Relaxed structures from a DFT study of Fe on Al's site in AlN (P63mc)

They can include metastable forms and reference structures, such as a clean host or a free molecule. Learned potentials proposed many of the starting structures, and made any amorphous part.

A periodic cell (Al149FeN150, charge +1, net moment 4 μB), relaxed in HSE06:
300
Lattice="15.5237 0 0 -7.7618 13.4439 0 0 0 14.9044" pbc="T T T"
Al 3.075 1.817 0.004
Al 6.238 1.817 0.004
Al 9.324 1.799 -0.001
Al 4.657 4.488 -0.001
Al -4.664 9.823 0.004
Al -1.547 9.822 0.004
Al 1.557 9.856 -0.001
Al 7.756 9.856 -0.001
Al -6.245 12.561 0.004
Al 0.035 12.561 0.004
N -0.002 1.794 1.896
N 3.097 1.799 1.895
N 6.217 1.799 1.895
N 9.316 1.794 1.896
N 12.419 1.794 1.896
N -1.553 4.481 1.896
N 1.549 4.483 1.896
N 4.657 4.481 1.897
N 7.764 4.483 1.896
N 10.867 4.481 1.896
N -3.105 7.168 1.896
N 0 7.168 1.896
N 3.104 7.17 1.896
N 6.21 7.17 1.896
N 9.314 7.168 1.896
N -4.659 9.849 1.895
N -1.551 9.849 1.895
N 1.552 9.859 1.897
N 4.657 9.86 1.896
N 7.762 9.86 1.897
N -3.104 12.548 1.858
N 3.107 12.55 1.896
N 6.207 12.55 1.896
N -6.219 12.552 1.895
N 0.009 12.552 1.895
Al 1.542 0.902 2.489
Al 7.771 0.902 2.489
Al 10.869 0.898 2.484
Al 13.968 0.898 2.484
Al 4.657 0.957 2.473
Al -0.003 3.587 2.484
Al 3.1 3.599 2.486
Al 6.214 3.599 2.486
Al 9.317 3.588 2.484
Al 12.419 3.585 2.483
Al -1.552 6.271 2.484
Al 1.553 6.275 2.485
Al 4.657 6.277 2.483
Al 7.761 6.275 2.485
Al 10.866 6.271 2.484
Al -3.105 8.952 2.489
Al 0.009 8.952 2.486
Al 3.107 8.962 2.484
Al 6.207 8.962 2.483
Al 9.305 8.953 2.486
Al -4.709 11.622 2.473
Al -1.501 11.622 2.473
Al 1.566 11.649 2.487
Al 7.748 11.649 2.486
Al 4.657 11.651 2.485
N 1.552 0.897 4.381
N 4.657 0.886 4.359
N 7.762 0.897 4.381
N 10.866 0.896 4.381
N 13.971 0.896 4.381
N 0 3.585 4.381
N 3.105 3.584 4.381
N 6.208 3.584 4.381
N 9.313 3.585 4.381
N 12.419 3.585 4.381
N -1.553 6.275 4.381
N 1.552 6.274 4.381
N 4.657 6.274 4.381
N 7.762 6.274 4.381
N 10.866 6.275 4.381
N -3.105 8.963 4.381
N -0.001 8.965 4.381
N 3.104 8.963 4.381
N 6.21 8.963 4.381
N 9.315 8.965 4.381
N -4.648 11.657 4.359
N -1.562 11.657 4.359
N 1.55 11.652 4.381
N 4.657 11.652 4.381
N 7.764 11.652 4.381
Al -0.004 1.795 4.97
Al 3.101 1.794 4.967
Al 6.213 1.794 4.967
Al 9.317 1.795 4.97
Al 12.419 1.794 4.968
Al -1.553 4.481 4.968
Al 1.551 4.482 4.969
Al 4.657 4.484 4.97
Al 7.763 4.482 4.969
Al 10.867 4.481 4.968
Al -3.105 7.167 4.97
Al 0 7.169 4.969
Al 3.105 7.171 4.968
Al 6.209 7.171 4.968
Al 9.314 7.169 4.969
Al -4.656 9.856 4.967
Al -1.554 9.855 4.967
Al 1.554 9.858 4.97
Al 4.657 9.859 4.968
Al 7.76 9.858 4.97
Al -3.105 12.548 4.975
Al 3.106 12.549 4.969
Al 6.208 12.549 4.969
Al -6.213 12.551 4.967
Al 0.003 12.551 4.968
N 0.001 1.792 6.866
N 3.108 1.79 6.864
N 6.205 1.79 6.864
N 9.312 1.792 6.866
N 12.419 1.793 6.865
N -1.553 4.482 6.865
N 1.553 4.481 6.866
N 4.657 4.481 6.866
N 7.761 4.481 6.866
N 10.866 4.482 6.865
N -3.105 7.173 6.866
N -0.001 7.172 6.866
N 3.104 7.17 6.865
N 6.209 7.171 6.865
N 9.314 7.172 6.866
N -4.657 9.864 6.864
N -1.554 9.864 6.864
N 1.551 9.86 6.866
N 4.657 9.859 6.865
N 7.762 9.86 6.866
N -6.205 12.546 6.864
N -3.105 12.548 6.866
N -0.005 12.546 6.864
N 3.103 12.548 6.866
N 6.21 12.548 6.866
Al 1.552 0.897 7.452
Al 4.657 0.897 7.459
Al 7.761 0.897 7.452
Al 10.867 0.897 7.452
Al 13.97 0.897 7.451
Al -0.001 3.586 7.451
Al 3.105 3.586 7.451
Al 6.209 3.586 7.452
Al 9.314 3.586 7.452
Al 12.419 3.585 7.451
Al -1.553 6.274 7.452
Al 1.553 6.275 7.451
Al 4.657 6.275 7.451
Al 7.761 6.275 7.451
Al 10.866 6.274 7.451
Al -3.105 8.963 7.452
Al 0 8.963 7.452
Al 3.105 8.963 7.451
Al 6.208 8.963 7.451
Al 9.313 8.963 7.451
Al -4.658 11.652 7.459
Al -1.552 11.651 7.459
Al 1.553 11.651 7.452
Al 4.657 11.651 7.451
Al 7.761 11.651 7.451
N 10.866 0.897 9.349
N 13.971 0.897 9.349
N 0 3.585 9.349
N 9.314 3.585 9.349
N 12.418 3.585 9.348
N -1.553 6.274 9.349
N 1.552 6.274 9.349
N 4.657 6.274 9.349
N 7.761 6.274 9.349
N 10.866 6.274 9.349
N 3.104 8.963 9.349
N 6.209 8.963 9.349
N 4.657 11.652 9.349
N 1.554 0.896 9.353
N 4.657 0.895 9.36
N 7.76 0.896 9.353
N 3.104 3.583 9.351
N 6.209 3.583 9.351
N -3.105 8.965 9.353
N -0.002 8.964 9.351
N 9.315 8.964 9.351
N -4.656 11.653 9.36
N -1.554 11.653 9.36
N 1.55 11.653 9.351
N 7.763 11.653 9.351
Al -0.003 1.794 9.934
Al 3.102 1.796 9.936
Al 6.211 1.796 9.937
Al 9.316 1.794 9.934
Al 12.418 1.794 9.933
Al -1.553 4.481 9.933
Al 1.551 4.483 9.933
Al 4.657 4.483 9.934
Al 7.763 4.483 9.933
Al 10.867 4.481 9.933
Al -3.105 7.168 9.934
Al 0 7.169 9.933
Al 3.105 7.171 9.934
Al 6.209 7.171 9.934
Al 9.314 7.169 9.933
Al -4.659 9.856 9.936
Al -1.552 9.856 9.936
Al 1.553 9.858 9.934
Al 4.657 9.859 9.934
Al 7.76 9.859 9.934
Al -6.214 12.549 9.936
Al -3.105 12.548 9.939
Al 0.003 12.549 9.937
Al 3.106 12.549 9.933
Al 6.208 12.549 9.933
N -0.001 1.793 11.833
N 3.104 1.793 11.842
N 6.209 1.792 11.842
N 9.314 1.793 11.833
N 12.418 1.793 11.832
N -1.553 4.481 11.832
N 1.551 4.482 11.832
N 4.657 4.482 11.833
N 7.762 4.482 11.832
N 10.866 4.481 11.832
N -3.105 7.17 11.833
N -0.001 7.17 11.832
N 3.104 7.17 11.832
N 6.209 7.17 11.832
N 9.314 7.17 11.832
N -4.657 9.859 11.842
N -1.553 9.859 11.842
N 1.552 9.859 11.833
N 4.657 9.859 11.832
N 7.761 9.859 11.833
N -6.21 12.548 11.842
N -0.001 12.548 11.842
N 3.104 12.549 11.832
N 6.209 12.549 11.832
N -3.105 12.548 11.858
Al 1.545 0.9 12.418
Al 4.656 0.905 12.403
Al 7.768 0.9 12.419
Al 10.868 0.897 12.417
Al 13.969 0.897 12.417
Al -0.002 3.587 12.417
Al 3.103 3.593 12.418
Al 6.21 3.593 12.418
Al 9.315 3.587 12.417
Al 12.418 3.585 12.417
Al -1.552 6.272 12.417
Al 1.553 6.275 12.416
Al 4.657 6.276 12.417
Al 7.761 6.275 12.416
Al 10.865 6.272 12.417
Al -3.105 8.955 12.419
Al 0.006 8.958 12.418
Al 3.106 8.962 12.417
Al 6.207 8.962 12.417
Al 9.308 8.958 12.418
Al -4.666 11.647 12.403
Al -1.545 11.647 12.403
Al 1.559 11.649 12.418
Al 7.754 11.649 12.418
Al 4.657 11.651 12.416
N 1.548 0.899 14.318
N 4.656 0.934 14.34
N 7.766 0.899 14.318
N 10.867 0.896 14.316
N 13.97 0.896 14.316
N -0.001 3.587 14.316
N 3.102 3.593 14.316
N 6.212 3.593 14.316
N 9.314 3.587 14.316
N 12.418 3.585 14.316
N -1.552 6.273 14.316
N 1.553 6.275 14.315
N 4.657 6.275 14.316
N 7.76 6.275 14.315
N 10.865 6.273 14.316
N -3.105 8.958 14.318
N 0.005 8.957 14.316
N 3.105 8.962 14.316
N 6.208 8.962 14.316
N 9.308 8.957 14.316
N -4.69 11.633 14.339
N -1.521 11.633 14.34
N 1.56 11.65 14.316
N 4.657 11.65 14.315
N 7.753 11.65 14.316
Al -0.011 1.799 14.903
Al 12.418 1.795 14.902
Al -1.554 4.481 14.902
Al 1.547 4.488 14.902
Al 7.766 4.488 14.902
Al 10.868 4.481 14.902
Al -3.105 7.159 14.903
Al 0.002 7.163 14.902
Al 3.105 7.171 14.902
Al 6.208 7.171 14.902
Al 9.311 7.163 14.902
Al 4.657 9.858 14.902
Fe -3.105 12.548 14.876
Al 3.112 12.549 14.902
Al 6.201 12.549 14.902

A periodic cell (Al149FeN150, net moment 5 μB), relaxed in HSE06:
300
Lattice="15.5237 0 0 -7.7618 13.4439 0 0 0 14.9044" pbc="T T T"
Al 0.001 1.794 -0.001
Al 3.104 1.794 -0.001
Al 6.207 1.794 -0.001
Al 9.305 1.805 0.001
Al 12.427 1.806 0.001
Al -1.55 4.485 0
Al 1.553 4.481 -0.001
Al 4.656 4.481 -0.001
Al 7.758 4.485 0
Al -3.106 7.17 -0.001
Al -0.002 7.166 0
Al 3.104 7.168 -0.001
Al 6.21 7.166 0
Al 9.314 7.17 -0.001
Al 1.545 9.846 0.001
Al 4.663 9.845 0.001
Al -4.658 9.859 -0.001
Al -6.206 12.549 0
Al -3.11 12.549 0
Al -0.016 12.549 0.001
Al 6.224 12.549 0.001
N 0 1.793 1.898
N 3.104 1.793 1.898
N 6.209 1.793 1.897
N 9.312 1.795 1.899
N 12.419 1.795 1.899
N -1.552 4.482 1.898
N 1.552 4.481 1.898
N 4.656 4.481 1.898
N 7.76 4.482 1.898
N 10.866 4.482 1.897
N -3.105 7.17 1.898
N -0.001 7.169 1.898
N 3.104 7.17 1.898
N 6.209 7.169 1.898
N 9.313 7.17 1.897
N -4.658 9.859 1.897
N -1.553 9.859 1.898
N 1.55 9.857 1.899
N 4.658 9.857 1.899
N 7.762 9.859 1.898
N -6.209 12.549 1.898
N -3.107 12.549 1.898
N -0.003 12.548 1.899
N 6.211 12.548 1.899
N 3.104 12.548 1.958
Al 1.552 0.897 2.484
Al 4.656 0.897 2.484
Al 7.761 0.897 2.485
Al 10.866 0.908 2.495
Al 13.971 0.897 2.485
Al 0 3.586 2.484
Al 3.104 3.585 2.484
Al 6.208 3.585 2.484
Al 9.313 3.588 2.485
Al 12.419 3.588 2.485
Al -1.553 6.274 2.484
Al 1.552 6.274 2.484
Al 4.656 6.273 2.484
Al 7.761 6.274 2.484
Al 10.866 6.274 2.483
Al -3.106 8.963 2.483
Al -0.002 8.961 2.485
Al 3.104 8.963 2.485
Al 6.211 8.961 2.485
Al 9.314 8.963 2.483
Al 1.542 11.646 2.495
Al 4.666 11.646 2.494
Al -4.658 11.651 2.484
Al -1.556 11.651 2.485
Al 7.764 11.651 2.485
N 1.552 0.897 4.382
N 4.656 0.897 4.382
N 7.761 0.897 4.383
N 10.866 0.903 4.39
N 13.971 0.897 4.384
N 0 3.586 4.382
N 3.104 3.585 4.382
N 6.209 3.585 4.382
N 9.313 3.587 4.382
N 12.419 3.587 4.383
N -1.553 6.274 4.382
N 1.552 6.274 4.382
N 4.657 6.274 4.382
N 7.762 6.274 4.382
N 10.866 6.274 4.381
N -3.106 8.963 4.381
N -0.002 8.962 4.383
N 3.104 8.963 4.384
N 6.21 8.962 4.383
N 9.314 8.963 4.381
N 1.546 11.649 4.391
N 4.662 11.649 4.39
N -4.658 11.651 4.382
N -1.554 11.652 4.382
N 7.763 11.651 4.383
Al 0 1.793 4.968
Al 3.104 1.793 4.968
Al 6.208 1.793 4.968
Al 9.312 1.795 4.972
Al 12.42 1.795 4.971
Al -1.552 4.482 4.968
Al 1.552 4.481 4.968
Al 4.656 4.481 4.968
Al 7.761 4.482 4.968
Al 10.866 4.482 4.968
Al -3.106 7.171 4.968
Al -0.001 7.17 4.968
Al 3.104 7.169 4.968
Al 6.209 7.169 4.968
Al 9.314 7.17 4.968
Al -4.658 9.859 4.968
Al -1.554 9.859 4.968
Al 1.55 9.857 4.971
Al 4.658 9.857 4.971
Al 7.762 9.859 4.968
Al -6.209 12.548 4.968
Al -3.106 12.548 4.968
Al -0.003 12.548 4.972
Al 3.104 12.548 4.963
Al 6.212 12.548 4.971
N 0 1.793 6.865
N 3.104 1.793 6.866
N 6.208 1.793 6.865
N 9.312 1.794 6.868
N 12.419 1.794 6.868
N -1.553 4.482 6.866
N 1.552 4.481 6.866
N 4.656 4.481 6.866
N 7.761 4.482 6.866
N 10.866 4.482 6.866
N -3.106 7.17 6.866
N -0.001 7.17 6.866
N 3.104 7.169 6.865
N 6.209 7.17 6.866
N 9.314 7.17 6.866
N -4.658 9.859 6.866
N -1.554 9.859 6.865
N 1.551 9.858 6.868
N 4.657 9.858 6.868
N 7.762 9.859 6.865
N -6.21 12.548 6.866
N -3.106 12.548 6.866
N -0.002 12.548 6.868
N 3.104 12.548 6.865
N 6.21 12.548 6.868
Al 1.552 0.897 7.452
Al 4.656 0.897 7.452
Al 7.76 0.897 7.452
Al 10.866 0.896 7.451
Al 13.972 0.897 7.451
Al 0 3.586 7.452
Al 3.104 3.585 7.452
Al 6.209 3.586 7.452
Al 9.313 3.587 7.452
Al 12.418 3.587 7.452
Al -1.553 6.274 7.452
Al 1.552 6.274 7.452
Al 4.657 6.274 7.452
Al 7.761 6.274 7.452
Al 10.866 6.274 7.452
Al -3.106 8.963 7.452
Al -0.002 8.962 7.452
Al 3.104 8.961 7.451
Al 6.21 8.962 7.452
Al 9.314 8.963 7.452
Al -4.658 11.652 7.452
Al -1.554 11.651 7.452
Al 1.552 11.652 7.451
Al 4.656 11.652 7.451
Al 7.763 11.651 7.452
N 1.552 0.897 9.349
N 4.656 0.897 9.35
N 7.76 0.898 9.348
N 10.866 0.897 9.35
N 13.972 0.898 9.348
N 0 3.586 9.349
N 3.104 3.585 9.35
N 6.209 3.585 9.35
N 9.313 3.587 9.349
N 12.418 3.587 9.349
N -1.553 6.274 9.349
N 1.552 6.274 9.349
N 4.657 6.274 9.349
N 7.761 6.274 9.349
N 10.866 6.274 9.35
N -3.106 8.963 9.35
N -0.002 8.962 9.349
N 3.104 8.961 9.348
N 6.21 8.962 9.349
N 9.314 8.963 9.35
N -4.658 11.651 9.349
N -1.555 11.651 9.349
N 1.551 11.652 9.35
N 4.657 11.652 9.35
N 7.763 11.651 9.349
Al 0 1.793 9.935
Al 3.104 1.793 9.936
Al 6.208 1.793 9.936
Al 9.312 1.794 9.932
Al 12.42 1.794 9.931
Al -1.553 4.482 9.935
Al 1.552 4.482 9.936
Al 4.656 4.481 9.936
Al 7.761 4.482 9.935
Al 10.866 4.482 9.936
Al -3.105 7.17 9.936
Al -0.001 7.17 9.935
Al 3.104 7.169 9.936
Al 6.209 7.17 9.935
Al 9.314 7.17 9.936
Al -4.658 9.859 9.936
Al -1.553 9.859 9.936
Al 1.551 9.857 9.931
Al 4.657 9.857 9.931
Al 7.762 9.859 9.936
Al -6.21 12.548 9.935
Al -3.106 12.548 9.935
Al -0.003 12.549 9.932
Al 3.104 12.548 9.934
Al 6.211 12.549 9.931
N 0.001 1.793 11.833
N 3.104 1.793 11.833
N 6.208 1.793 11.834
N 9.309 1.795 11.828
N 12.422 1.795 11.827
N -1.552 4.482 11.833
N 1.552 4.481 11.833
N 4.656 4.481 11.834
N 7.76 4.482 11.833
N 10.866 4.481 11.834
N -3.105 7.17 11.834
N -0.001 7.169 11.833
N 3.104 7.169 11.833
N 6.209 7.169 11.833
N 9.313 7.17 11.834
N -4.658 9.859 11.834
N -1.553 9.859 11.834
N 1.551 9.854 11.827
N 4.657 9.854 11.827
N 7.761 9.859 11.834
N -6.209 12.549 11.833
N -3.106 12.549 11.833
N 3.104 12.548 11.836
N -0.005 12.55 11.828
N 6.213 12.55 11.827
Al 1.552 0.897 12.419
Al 4.656 0.897 12.419
Al 7.76 0.897 12.417
Al 10.866 0.905 12.406
Al 13.971 0.897 12.417
Al 0 3.586 12.419
Al 3.104 3.585 12.419
Al 6.209 3.586 12.419
Al 9.312 3.586 12.419
Al 12.419 3.587 12.419
Al -1.553 6.274 12.419
Al 1.552 6.274 12.419
Al 4.657 6.274 12.419
Al 7.761 6.274 12.419
Al 10.866 6.274 12.42
Al -3.106 8.963 12.42
Al -0.001 8.961 12.419
Al 3.104 8.962 12.417
Al 6.209 8.961 12.419
Al 9.314 8.963 12.42
Al 1.544 11.647 12.406
Al 4.664 11.647 12.406
Al -4.658 11.652 12.419
Al -1.555 11.652 12.419
Al 7.763 11.652 12.419
N 1.553 0.897 14.318
N 4.656 0.897 14.318
N 7.76 0.897 14.317
N 13.972 0.897 14.317
N 10.866 0.961 14.296
N 0 3.586 14.318
N 3.104 3.585 14.317
N 6.208 3.586 14.318
N 9.308 3.595 14.317
N 12.423 3.595 14.317
N -1.553 6.274 14.317
N 1.552 6.273 14.318
N 4.657 6.273 14.318
N 7.762 6.274 14.317
N 10.866 6.275 14.318
N -3.106 8.962 14.318
N -0.006 8.954 14.317
N 3.104 8.961 14.317
N 6.214 8.954 14.317
N 9.315 8.962 14.318
N 1.496 11.62 14.296
N 4.712 11.619 14.297
N -4.658 11.651 14.317
N -1.564 11.652 14.317
N 7.772 11.651 14.317
Al 10.866 4.483 14.903
Al -1.554 9.859 14.903
Al 7.763 9.858 14.903
Fe 3.104 12.548 14.897

A periodic cell (Al149FeN150, charge -1, net moment 4 μB), relaxed in HSE06:
300
Lattice="15.5237 0 0 -7.7618 13.4439 0 0 0 14.9044" pbc="T T T"
Al -0.004 1.789 0
Al 3.104 1.793 0.001
Al 6.212 1.789 0
Al 9.315 1.806 0.001
Al 12.417 1.806 0.001
Al -1.549 4.486 0.003
Al 1.553 4.479 0.001
Al 4.656 4.479 0.001
Al 7.757 4.486 0.003
Al -3.104 7.17 0
Al -0.002 7.163 0.002
Al 3.104 7.171 0
Al 6.21 7.163 0.002
Al 9.313 7.17 0
Al -4.658 9.86 -0.001
Al -6.206 12.548 0.002
Al -3.109 12.548 0.002
N 0 1.793 1.9
N 3.104 1.793 1.9
N 6.208 1.793 1.9
N 9.309 1.803 1.906
N 12.423 1.803 1.906
N -1.549 4.486 1.902
N 1.553 4.481 1.9
N 4.655 4.481 1.9
N 7.757 4.486 1.902
N 10.866 4.485 1.9
N -3.105 7.171 1.899
N 0 7.168 1.902
N 3.104 7.169 1.9
N 6.209 7.168 1.902
N 9.313 7.171 1.899
N -4.658 9.86 1.899
N -1.554 9.859 1.898
N 1.55 9.856 1.903
N 4.659 9.856 1.903
N 7.762 9.859 1.898
N -6.207 12.549 1.901
N -3.108 12.549 1.901
N -0.006 12.549 1.9
N 6.215 12.549 1.9
N 3.104 12.562 2.06
Al 1.551 0.897 2.484
Al 4.658 0.897 2.484
Al 7.766 0.894 2.481
Al 10.866 0.903 2.5
Al 13.965 0.894 2.481
Al -0.001 3.584 2.484
Al 3.104 3.585 2.485
Al 6.209 3.584 2.484
Al 9.312 3.588 2.484
Al 12.42 3.588 2.484
Al -1.552 6.275 2.486
Al 1.553 6.275 2.484
Al 4.656 6.275 2.484
Al 7.76 6.275 2.486
Al 10.866 6.275 2.483
Al -3.104 8.964 2.482
Al 0.002 8.965 2.482
Al 3.104 8.969 2.481
Al 6.206 8.965 2.482
Al 9.312 8.964 2.482
Al -4.658 11.652 2.485
Al -1.551 11.653 2.481
Al 1.557 11.659 2.488
Al 4.651 11.659 2.488
Al 7.759 11.653 2.481
N 1.553 0.897 4.383
N 4.655 0.897 4.383
N 7.76 0.898 4.384
N 10.866 0.922 4.406
N 13.972 0.898 4.384
N 0 3.586 4.383
N 3.104 3.585 4.384
N 6.208 3.586 4.383
N 9.311 3.593 4.385
N 12.421 3.593 4.385
N -1.554 6.275 4.384
N 1.552 6.273 4.383
N 4.657 6.273 4.383
N 7.762 6.275 4.384
N 10.866 6.277 4.383
N -3.106 8.963 4.382
N -0.004 8.959 4.383
N 3.104 8.961 4.384
N 6.212 8.959 4.383
N 9.315 8.963 4.382
N 1.534 11.642 4.4
N 4.674 11.642 4.4
N -4.658 11.651 4.383
N -1.558 11.651 4.382
N 7.766 11.651 4.382
Al 3.104 12.549 4.93
Al -0.001 1.793 4.966
Al 3.104 1.793 4.968
Al 6.209 1.793 4.966
Al 9.312 1.799 4.972
Al 12.42 1.799 4.972
Al -1.552 4.484 4.968
Al 1.552 4.482 4.968
Al 4.656 4.482 4.968
Al 7.76 4.484 4.968
Al 10.866 4.483 4.968
Al -3.106 7.172 4.968
Al -0.001 7.17 4.967
Al 3.104 7.171 4.966
Al 6.209 7.17 4.967
Al 9.314 7.172 4.968
Al -4.658 9.859 4.967
Al -1.553 9.86 4.965
Al 1.549 9.858 4.968
Al 4.659 9.858 4.968
Al 7.761 9.86 4.965
Al -6.21 12.548 4.967
Al -3.106 12.548 4.967
Al -0.004 12.547 4.969
Al 6.212 12.547 4.969
N 3.104 12.549 6.848
N 0.002 1.794 6.864
N 3.104 1.793 6.866
N 6.206 1.794 6.864
N 9.309 1.797 6.869
N 12.423 1.797 6.869
N -1.552 4.483 6.867
N 1.552 4.481 6.866
N 4.656 4.481 6.866
N 7.76 4.483 6.867
N 10.866 4.484 6.866
N -3.106 7.171 6.867
N -0.001 7.169 6.865
N 3.104 7.167 6.863
N 6.209 7.169 6.865
N 9.314 7.171 6.867
N -4.658 9.859 6.866
N -1.555 9.858 6.864
N 1.551 9.854 6.867
N 4.658 9.854 6.867
N 7.763 9.859 6.864
N -6.209 12.549 6.865
N -3.107 12.549 6.865
N -0.006 12.55 6.867
N 6.214 12.55 6.867
Al 7.76 0.898 7.45
Al 10.866 0.893 7.44
Al 13.972 0.898 7.45
Al 3.104 8.961 7.448
Al 1.555 11.654 7.44
Al 4.653 11.654 7.44
Al 1.552 0.897 7.452
Al 4.657 0.897 7.452
Al -0.001 3.585 7.452
Al 3.104 3.585 7.453
Al 6.209 3.585 7.452
Al 9.313 3.587 7.453
Al 12.418 3.587 7.453
Al -1.553 6.274 7.453
Al 1.552 6.274 7.452
Al 4.656 6.274 7.452
Al 7.761 6.274 7.453
Al 10.866 6.274 7.454
Al -3.105 8.963 7.453
Al -0.001 8.963 7.45
Al 6.209 8.963 7.45
Al 9.313 8.963 7.453
Al -4.658 11.652 7.452
Al -1.554 11.651 7.451
Al 7.762 11.651 7.451
N 1.552 0.896 9.349
N 4.656 0.896 9.349
N 7.758 0.899 9.343
N 10.866 0.896 9.339
N 13.973 0.899 9.343
N 0 3.585 9.35
N 6.208 3.585 9.35
N 9.314 3.588 9.348
N 12.418 3.588 9.348
N -1.553 6.274 9.35
N 1.552 6.273 9.349
N 4.657 6.273 9.349
N 7.762 6.274 9.35
N -0.004 8.961 9.345
N 3.104 8.958 9.34
N 6.212 8.961 9.345
N -1.556 11.65 9.346
N 7.764 11.65 9.346
N -4.658 11.651 9.349
N 1.552 11.652 9.339
N 4.656 11.652 9.339
N 3.104 3.585 9.351
N 10.866 6.275 9.351
N -3.106 8.963 9.351
N 9.314 8.963 9.351
Al -0.002 1.792 9.938
Al 3.104 1.792 9.938
Al 6.21 1.792 9.938
Al 9.314 1.791 9.931
Al 12.418 1.791 9.931
Al -1.554 4.481 9.938
Al 1.551 4.481 9.938
Al 4.657 4.481 9.938
Al 7.762 4.481 9.938
Al 10.866 4.48 9.94
Al -3.105 7.17 9.938
Al 0 7.171 9.937
Al 3.104 7.171 9.937
Al 6.209 7.171 9.937
Al 9.313 7.17 9.938
Al -4.658 9.859 9.938
Al -1.551 9.86 9.938
Al 1.553 9.858 9.927
Al 4.655 9.858 9.927
Al 7.76 9.86 9.938
Al -6.211 12.547 9.937
Al -3.104 12.547 9.937
Al 0 12.549 9.928
Al 3.104 12.548 9.939
Al 6.208 12.549 9.928
N 0.001 1.793 11.834
N 3.104 1.792 11.834
N 6.207 1.793 11.834
N 9.307 1.796 11.82
N 12.425 1.796 11.82
N -1.552 4.482 11.833
N 1.552 4.48 11.835
N 4.656 4.48 11.835
N 7.76 4.482 11.833
N 10.866 4.481 11.836
N -3.105 7.17 11.835
N -0.001 7.167 11.832
N 3.104 7.166 11.833
N 6.209 7.167 11.832
N 9.313 7.17 11.835
N 1.552 9.847 11.814
N 4.656 9.847 11.814
N -4.658 9.859 11.835
N -1.552 9.859 11.835
N 7.76 9.859 11.835
N -6.208 12.548 11.832
N -3.107 12.548 11.832
N 3.104 12.548 11.833
N -0.009 12.553 11.816
N 6.217 12.553 11.816
Al 1.551 0.895 12.422
Al 4.658 0.895 12.422
Al 7.766 0.893 12.42
Al 10.866 0.905 12.433
Al 13.966 0.893 12.42
Al -0.002 3.584 12.422
Al 3.104 3.584 12.421
Al 6.21 3.584 12.422
Al 9.312 3.581 12.425
Al 12.42 3.581 12.425
Al -1.552 6.273 12.422
Al 1.552 6.274 12.422
Al 4.656 6.274 12.422
Al 7.76 6.273 12.422
Al 10.866 6.273 12.424
Al -3.104 8.964 12.423
Al 0.004 8.963 12.424
Al 3.104 8.966 12.418
Al 6.204 8.963 12.424
Al 9.312 8.964 12.423
Al 1.542 11.644 12.423
Al 4.666 11.644 12.423
Al -4.658 11.652 12.422
Al -1.549 11.654 12.424
Al 7.757 11.654 12.424
N 1.554 0.898 14.32
N 4.654 0.898 14.32
N 7.759 0.897 14.318
N 13.973 0.897 14.318
N 10.866 1.036 14.287
N 0.002 3.585 14.32
N 3.104 3.584 14.319
N 6.206 3.585 14.32
N 9.3 3.608 14.32
N 12.432 3.608 14.32
N -1.553 6.273 14.319
N 1.552 6.268 14.32
N 4.656 6.268 14.32
N 7.761 6.273 14.319
N 10.866 6.277 14.32
N -0.012 8.938 14.319
N 6.221 8.938 14.319
N -3.107 8.962 14.32
N 3.104 8.954 14.317
N 9.315 8.962 14.32
N 1.437 11.573 14.269
N 4.771 11.573 14.269
N -4.658 11.652 14.319
N -1.576 11.653 14.319
N 7.784 11.653 14.319
Al 10.866 4.48 14.902
Al -1.549 9.86 14.9
Al 1.541 9.854 14.902
Al 4.667 9.854 14.902
Al 7.757 9.86 14.9
Al 0 12.535 14.899
Al 6.208 12.535 14.899
Fe 3.104 12.556 14.897
